Relaxed surfaces of ThCu2As2 (Pnma)

Miller indices refer to the conventional cell with roughly a = 9.2 Å, b = 4.0 Å, c = 10.1 Å. A slab's termination, or an adsorbate's site, needn't be the most stable one. Unless it was free, the lattice is the bulk crystal's, which may come from another functional.

A (101) slab (16 As, 16 Cu and 8 Th atoms), relaxed in RPBE:
40
Lattice="4.0549 0 0 0 13.9044 0 0 0 29.8882" pbc="T T F"
As 1.014 5.347 8.981
Th 3.041 7.408 9.042
As 1.014 12.377 8.96
Cu 3.041 13.694 8.972
Cu 3.041 4.212 9.326
As 3.041 1.977 10.049
As 1.014 9.204 10.288
Cu 1.014 0.539 10.466
Th 3.041 11.55 11.085
Cu 1.014 6.695 11.242
Cu 3.041 8.27 11.779
Th 1.014 3.507 11.909
Cu 3.041 0.709 12.203
As 3.041 5.892 12.459
As 1.014 13.322 12.89
As 3.041 9.776 13.6
Cu 1.014 11.085 13.824
As 3.041 2.443 13.919
Th 1.014 7.717 14.569
Cu 3.041 4.868 14.659
Cu 1.014 2.659 15.229
Th 3.041 13.715 15.319
As 1.014 5.084 15.969
Cu 3.041 10.347 16.064
As 1.014 11.655 16.288
As 3.041 8.11 16.998
As 1.014 1.635 17.429
Cu 1.014 6.818 17.685
Th 3.041 4.02 17.979
Cu 1.014 13.162 18.11
Cu 3.041 0.832 18.646
Th 1.014 9.882 18.803
Cu 3.041 6.988 19.422
As 3.041 12.227 19.6
As 1.014 5.551 19.839
Cu 1.014 3.315 20.562
Th 1.014 0.119 20.846
As 3.041 2.18 20.907
Cu 1.014 7.738 20.916
As 3.041 9.055 20.929

A (101) slab with H added as an adsorbate (32 As, 32 Cu, 1 H and 16 Th atoms), relaxed in RPBE with the first 40 atoms held:
81
Lattice="8.1099 0 0 0 13.9044 0 0 0 29.8882" pbc="T T F"
As 1.014 5.347 7.731
As 5.069 5.347 7.731
As 1.014 12.377 7.71
As 5.069 12.377 7.71
Cu 3.041 13.694 7.722
Cu 7.096 13.694 7.722
Th 3.041 7.408 7.792
Th 7.096 7.408 7.792
Cu 3.041 4.212 8.076
Cu 7.096 4.212 8.076
As 3.041 1.977 8.799
As 7.096 1.977 8.799
As 1.014 9.204 9.038
As 5.069 9.204 9.038
Cu 1.014 0.539 9.216
Cu 5.069 0.539 9.216
Th 3.041 11.55 9.835
Th 7.096 11.55 9.835
Cu 1.014 6.695 9.992
Cu 5.069 6.695 9.992
Cu 3.041 8.27 10.529
Cu 7.096 8.27 10.529
Th 1.014 3.507 10.659
Th 5.069 3.507 10.659
Cu 3.041 0.709 10.953
Cu 7.096 0.709 10.953
As 3.041 5.892 11.209
As 7.096 5.892 11.209
As 1.014 13.322 11.64
As 5.069 13.322 11.64
As 3.041 9.776 12.35
As 7.096 9.776 12.35
Cu 1.014 11.085 12.574
Cu 5.069 11.085 12.574
As 3.041 2.443 12.669
As 7.096 2.443 12.669
Th 1.014 7.717 13.319
Th 5.069 7.717 13.319
Cu 3.041 4.868 13.409
Cu 7.096 4.868 13.409
Cu 1.015 2.674 13.969
Cu 5.068 2.674 13.969
Th 3.041 13.736 14.126
Th 7.096 13.722 14.105
As 1.01 5.089 14.707
As 5.072 5.089 14.707
Cu 3.041 10.342 14.805
Cu 7.096 10.348 14.81
As 1.02 11.662 15.048
As 5.063 11.662 15.048
As 3.041 8.102 15.737
As 7.096 8.107 15.746
As 1.043 1.589 16.137
As 5.039 1.589 16.137
Cu 1.004 6.808 16.435
Cu 5.078 6.808 16.435
Th 3.041 3.986 16.673
Th 7.096 3.961 16.716
Cu 1.053 13.133 16.931
Cu 5.029 13.133 16.931
Cu 7.096 0.778 17.327
Cu 3.041 0.829 17.497
Th 1.027 9.871 17.551
Th 5.056 9.871 17.551
Cu 3.041 6.964 18.144
Cu 7.096 6.901 18.201
As 7.096 12.213 18.225
As 3.041 12.252 18.413
As 1.039 5.502 18.569
As 5.043 5.502 18.569
Cu 1.105 3.248 19.264
Cu 4.978 3.248 19.264
As 7.096 2.237 19.399
Cu 1.013 7.695 19.637
Cu 5.069 7.695 19.637
As 7.096 9.015 19.643
As 3.041 9.007 19.667
Th 0.869 0.054 19.758
Th 5.213 0.054 19.758
As 3.041 2.033 19.803
H 7.096 13.548 21.06

A (101) slab with CO added as an adsorbate (32 As, 1 C, 32 Cu, 1 O and 16 Th atoms), relaxed in RPBE with the first 40 atoms held:
82
Lattice="8.1099 0 0 0 13.9044 0 0 0 29.8882" pbc="T T F"
As 1.014 5.347 7.731
As 5.069 5.347 7.731
As 1.014 12.377 7.71
As 5.069 12.377 7.71
Cu 3.041 13.694 7.722
Cu 7.096 13.694 7.722
Th 3.041 7.408 7.792
Th 7.096 7.408 7.792
Cu 3.041 4.212 8.076
Cu 7.096 4.212 8.076
As 3.041 1.977 8.799
As 7.096 1.977 8.799
As 1.014 9.204 9.038
As 5.069 9.204 9.038
Cu 1.014 0.539 9.216
Cu 5.069 0.539 9.216
Th 3.041 11.55 9.835
Th 7.096 11.55 9.835
Cu 1.014 6.695 9.992
Cu 5.069 6.695 9.992
Cu 3.041 8.27 10.529
Cu 7.096 8.27 10.529
Th 1.014 3.507 10.659
Th 5.069 3.507 10.659
Cu 3.041 0.709 10.953
Cu 7.096 0.709 10.953
As 3.041 5.892 11.209
As 7.096 5.892 11.209
As 1.014 13.322 11.64
As 5.069 13.322 11.64
As 3.041 9.776 12.35
As 7.096 9.776 12.35
Cu 1.014 11.085 12.574
Cu 5.069 11.085 12.574
As 3.041 2.443 12.669
As 7.096 2.443 12.669
Th 1.014 7.717 13.319
Th 5.069 7.717 13.319
Cu 3.041 4.868 13.409
Cu 7.096 4.868 13.409
Cu 1.014 2.684 13.964
Cu 5.069 2.683 13.966
Th 3.04 13.737 14.133
Th 7.094 13.747 14.148
As 1.011 5.091 14.711
As 5.07 5.092 14.712
Cu 3.043 10.347 14.808
Cu 7.101 10.349 14.805
As 1.016 11.662 15.045
As 5.073 11.659 15.044
As 3.04 8.112 15.737
As 7.094 8.112 15.732
As 1 1.578 16.116
As 5.084 1.583 16.12
Cu 1.016 6.818 16.424
Cu 5.062 6.82 16.426
Th 3.039 3.967 16.721
Th 7.094 3.957 16.715
Cu 0.972 13.123 16.935
Cu 5.1 13.127 16.929
Cu 3.036 0.782 17.345
Cu 7.099 0.821 17.438
Th 0.999 9.879 17.551
Th 5.082 9.891 17.563
Cu 7.094 6.989 18.148
Cu 3.038 6.946 18.182
As 3.053 12.201 18.21
As 7.097 12.262 18.366
As 0.992 5.552 18.567
As 5.084 5.554 18.569
Cu 0.942 3.312 19.263
Cu 5.13 3.313 19.263
As 3.035 2.274 19.382
As 7.091 2.106 19.654
Cu 1.012 7.714 19.668
Cu 5.064 7.716 19.669
As 3.036 9.016 19.652
As 7.095 9.012 19.674
Th 1.139 0.07 19.809
Th 4.908 0.056 19.781
C 3.143 13.027 21.069
O 2.091 12.762 21.693

A (210) slab (24 As, 24 Cu and 12 Th atoms), relaxed in RPBE with the first 24 atoms held:
60
Lattice="10.2305 0 0 0 12.4274 0 0 0 24.8223" pbc="T T F"
Cu 0.495 1.111 10.867
Cu 6.038 1.093 10.883
Cu 4.62 7.325 10.867
Cu 9.307 7.307 10.883
Th 8.286 3.733 11.285
Th 7.06 9.946 11.285
As 8.322 0.464 11.424
As 7.024 6.678 11.424
As 5.324 3.273 11.681
As 10.022 9.487 11.681
As 0.209 5.587 12.364
As 4.907 11.8 12.364
As 1.909 2.182 12.621
As 3.206 8.395 12.621
Th 3.17 5.127 12.76
Th 1.945 11.341 12.76
Cu 9.735 1.535 13.178
Cu 4.192 1.553 13.163
Cu 5.611 7.749 13.178
Cu 0.923 7.766 13.163
Cu 0.495 3.757 13.94
Cu 4.62 9.971 13.94
Cu 6.038 3.74 13.955
Cu 9.307 9.953 13.955
As 6.99 4.109 8.329
As 8.356 10.323 8.329
As 5.3 0.859 8.495
Th 8.188 0.991 8.507
Cu 9.22 4.824 8.483
As 10.046 7.072 8.495
Th 7.157 7.205 8.507
Cu 6.125 11.037 8.483
As 0.299 2.856 9.079
As 4.816 9.07 9.079
As 3.201 5.671 9.631
As 1.914 11.884 9.631
Th 3.144 2.369 9.834
Th 1.971 8.583 9.834
Cu 5.523 5.028 10.011
Cu 9.823 11.242 10.011
Cu 0.902 5.136 10.052
Cu 4.213 11.35 10.052
Th 7.128 0.325 14.214
Th 8.217 6.539 14.214
As 8.309 3.171 14.583
As 7.037 9.385 14.583
Cu 1.018 5.891 15.023
As 5.377 5.962 14.994
Cu 4.097 12.104 15.023
As 9.969 12.176 14.994
Th 1.96 1.635 15.641
As 4.94 1.884 15.633
Cu 3.962 4.114 15.648
Th 3.155 7.848 15.641
As 0.175 8.098 15.633
Cu 1.154 10.328 15.648
Cu 9.87 3.981 16.182
Cu 5.476 10.195 16.182
As 1.877 4.481 16.785
As 3.238 10.695 16.785

A (210) slab (24 As, 24 Cu and 12 Th atoms), relaxed in RPBE with the first 32 atoms held:
60
Lattice="10.2305 0 0 0 12.4274 0 0 0 24.8223" pbc="T T F"
As 1.877 4.481 6.787
As 3.238 10.695 6.787
Cu 9.87 3.981 7.39
Cu 5.476 10.195 7.39
Th 1.96 1.635 7.932
As 4.94 1.884 7.939
Cu 3.962 4.114 7.924
Th 3.155 7.848 7.932
As 0.175 8.098 7.939
Cu 1.154 10.328 7.924
Cu 1.018 5.891 8.549
Cu 4.097 12.104 8.549
As 5.377 5.962 8.579
As 9.969 12.176 8.579
As 8.309 3.171 8.989
As 7.037 9.385 8.989
Th 7.128 0.325 9.359
Th 8.217 6.539 9.359
Cu 6.038 3.74 9.617
Cu 0.495 3.757 9.633
Cu 4.62 9.971 9.633
Cu 9.307 9.953 9.617
Cu 9.735 1.535 10.394
Cu 4.192 1.553 10.41
Cu 5.611 7.749 10.394
Cu 0.923 7.766 10.41
Th 3.17 5.127 10.812
Th 1.945 11.341 10.812
As 1.909 2.182 10.951
As 3.206 8.395 10.951
As 0.209 5.587 11.208
As 4.907 11.8 11.208
As 5.344 3.267 11.853
As 10.002 9.481 11.853
As 8.336 0.467 12.125
As 7.01 6.68 12.125
Th 8.293 3.743 12.35
Th 7.053 9.957 12.35
Cu 6.03 1.088 12.767
Cu 0.429 1.175 12.785
Cu 9.316 7.302 12.767
Cu 4.686 7.389 12.785
Cu 5.526 5.025 13.535
Cu 0.892 5.168 13.54
Cu 9.82 11.239 13.535
Cu 4.223 11.382 13.54
Th 3.151 2.377 13.73
Th 1.964 8.591 13.73
As 3.209 5.679 13.912
As 1.906 11.893 13.912
As 0.322 2.886 14.56
As 4.793 9.1 14.56
As 5.294 0.884 15.128
Th 8.194 0.986 15.07
Cu 9.221 4.849 15.116
As 10.051 7.098 15.128
Th 7.151 7.2 15.07
Cu 6.125 11.063 15.116
As 6.985 4.124 15.243
As 8.361 10.338 15.243

A (210) slab with H added as an adsorbate (24 As, 24 Cu, 1 H and 12 Th atoms), relaxed in RPBE with the first 30 atoms held:
61
Lattice="10.2305 0 0 0 12.4274 0 0 0 24.8223" pbc="T T F"
As 6.99 4.109 7.079
As 8.356 10.323 7.079
As 5.3 0.859 7.245
Cu 9.22 4.824 7.233
As 10.046 7.072 7.245
Cu 6.125 11.037 7.233
Th 8.188 0.991 7.257
Th 7.157 7.205 7.257
As 0.299 2.856 7.829
As 4.816 9.07 7.829
As 3.201 5.671 8.381
As 1.914 11.884 8.381
Th 3.144 2.369 8.584
Th 1.971 8.583 8.584
Cu 5.523 5.028 8.761
Cu 0.902 5.136 8.802
Cu 9.823 11.242 8.761
Cu 4.213 11.35 8.802
Cu 0.495 1.111 9.617
Cu 6.038 1.093 9.633
Cu 4.62 7.325 9.617
Cu 9.307 7.307 9.633
Th 8.286 3.733 10.035
Th 7.06 9.946 10.035
As 8.322 0.464 10.174
As 7.024 6.678 10.174
As 5.324 3.273 10.431
As 10.022 9.487 10.431
As 0.209 5.587 11.114
As 4.907 11.8 11.114
As 1.906 2.203 11.39
Th 3.252 5.16 11.403
As 3.243 8.383 11.414
Th 1.912 11.389 11.41
Cu 9.8 1.303 12.006
Cu 5.585 7.601 12.037
Cu 0.952 7.827 12.015
Cu 4.131 1.488 12.158
Cu 0.293 3.671 12.52
Cu 4.678 9.933 12.58
Cu 5.885 3.53 12.81
Cu 9.606 9.839 12.853
Th 7.082 0.239 13.031
Th 8.304 6.521 13.146
As 7.147 9.41 13.187
As 8.288 2.999 13.269
Cu 1.094 5.817 13.546
As 5.452 5.83 13.776
As 10.001 12.098 13.854
Cu 3.846 11.91 14.03
Th 1.782 1.82 14.378
Cu 3.912 4.065 14.399
Cu 1.531 10.447 14.377
As 4.799 1.729 14.535
Th 3.229 7.664 14.458
As 0.333 8.129 14.45
Cu 9.713 4.3 14.845
Cu 5.596 10.072 14.847
H 8.678 5.537 15.178
As 1.87 4.672 15.493
As 3.489 10.326 15.825

A (210) slab with CO added as an adsorbate (24 As, 1 C, 24 Cu, 1 O and 12 Th atoms), relaxed in RPBE with the first 32 atoms held:
62
Lattice="10.2305 0 0 0 12.4274 0 0 0 24.8223" pbc="T T F"
As 1.877 4.481 6.787
As 3.238 10.695 6.787
Cu 9.87 3.981 7.39
Cu 5.476 10.195 7.39
Th 1.96 1.635 7.932
As 4.94 1.884 7.939
Cu 3.962 4.114 7.924
Th 3.155 7.848 7.932
As 0.175 8.098 7.939
Cu 1.154 10.328 7.924
Cu 1.018 5.891 8.549
Cu 4.097 12.104 8.549
As 5.377 5.962 8.579
As 9.969 12.176 8.579
As 8.309 3.171 8.989
As 7.037 9.385 8.989
Th 7.128 0.325 9.359
Th 8.217 6.539 9.359
Cu 6.038 3.74 9.617
Cu 0.495 3.757 9.633
Cu 4.62 9.971 9.633
Cu 9.307 9.953 9.617
Cu 9.735 1.535 10.394
Cu 4.192 1.553 10.41
Cu 5.611 7.749 10.394
Cu 0.923 7.766 10.41
Th 3.17 5.127 10.812
Th 1.945 11.341 10.812
As 1.909 2.182 10.951
As 3.206 8.395 10.951
As 0.209 5.587 11.208
As 4.907 11.8 11.208
As 5.348 3.263 11.857
As 9.999 9.479 11.851
As 8.34 0.468 12.127
As 7.012 6.689 12.126
Th 8.289 3.748 12.347
Th 7.053 9.963 12.346
Cu 6.036 1.087 12.777
Cu 0.445 1.179 12.789
Cu 9.319 7.3 12.771
Cu 4.689 7.406 12.783
Cu 5.526 5.037 13.523
Cu 0.889 5.178 13.545
Cu 9.816 11.242 13.525
Cu 4.234 11.391 13.552
Th 1.957 8.609 13.735
Th 3.169 2.378 13.784
As 3.208 5.694 13.897
As 1.907 11.876 13.91
As 0.303 2.889 14.561
As 4.785 9.1 14.57
As 5.314 0.857 15.144
Th 8.207 0.978 15.072
Cu 9.216 4.86 15.112
As 10.054 7.106 15.135
Th 7.153 7.214 15.073
Cu 6.14 11.034 15.126
As 6.979 4.145 15.244
As 8.38 10.335 15.251
C 3.229 3.294 16.27
O 3.221 3.663 17.357
